Relaxed point defects in Ta5Nb3C4 (Pm)

Each is one defect in a periodic cell, named by the atoms that it adds and removes. Nearby atoms may have rearranged, and its site needn't be the most stable one. Unless it was free, the lattice is the bulk crystal's, which may come from another functional.

One C vacancy (C23Nb18Ta30), relaxed in r2SCAN:
71
Lattice="0.0128 0 -9.8955 -0.0064 9.237 4.9477 10.9318 0 -0.0141" pbc="T T T"
Nb 8.714 1.546 -8.74
Ta 0.489 0 -8.645
Ta 6.031 0 -8.62
Nb 3.221 1.505 -8.605
C 9.598 0 -7.464
C 9.603 3.082 -7.468
C 1.358 1.537 -7.376
C 1.356 4.619 -7.376
Nb 7.696 0 -6.277
Nb 7.698 3.079 -6.272
Nb 7.708 6.166 -6.26
Ta 4.967 1.542 -6.196
Ta 10.448 1.544 -6.191
Ta 4.973 4.631 -6.195
Ta 10.452 4.62 -6.194
Ta 2.233 0 -6.103
Ta 2.247 3.082 -6.118
Ta 2.253 6.165 -6.114
C 6.805 1.544 -5
C 6.809 4.622 -5
C 6.802 7.707 -5
C 4.135 0 -4.924
C 4.133 3.082 -4.923
C 4.129 6.185 -4.929
Nb 8.707 1.54 -3.793
Nb 8.704 4.615 -3.79
Nb 8.708 7.691 -3.793
Ta 0.505 0 -3.698
Ta 5.967 0 -3.74
Ta 0.505 3.082 -3.704
Ta 5.96 3.088 -3.729
Nb 3.24 4.639 -3.651
Ta 0.504 6.16 -3.704
Ta 5.948 6.183 -3.74
Nb 3.214 7.732 -3.658
Nb 3.243 1.543 -3.647
C 9.594 0 -2.522
C 9.599 3.077 -2.518
C 9.596 6.155 -2.52
C 1.355 1.535 -2.422
C 1.35 4.618 -2.429
C 1.351 7.7 -2.428
Nb 7.688 0 -1.314
Ta 4.986 1.537 -1.297
Nb 7.701 3.071 -1.312
Nb 7.691 6.158 -1.324
Ta 10.442 1.539 -1.249
Ta 2.247 3.072 -1.166
Ta 4.967 4.606 -1.247
Ta 10.446 4.617 -1.246
Ta 2.241 6.155 -1.171
Ta 4.96 7.695 -1.249
Ta 10.441 7.693 -1.244
Ta 2.202 0 -1.133
C 6.795 1.53 -0.053
C 6.803 4.615 -0.052
C 6.798 7.693 -0.053
C 4.123 3.052 0.018
C 4.126 6.155 0.025
Ta 0.498 3.077 1.244
Ta 5.941 3.054 1.207
Nb 8.698 4.622 1.157
Ta 5.954 6.149 1.219
Ta 0.499 6.155 1.244
Nb 8.701 7.697 1.155
Nb 3.234 4.598 1.296
Nb 3.237 7.694 1.3
C 9.593 6.16 2.429
C 1.349 7.702 2.526
Ta 4.98 7.7 3.651
Ta 10.436 7.698 3.699
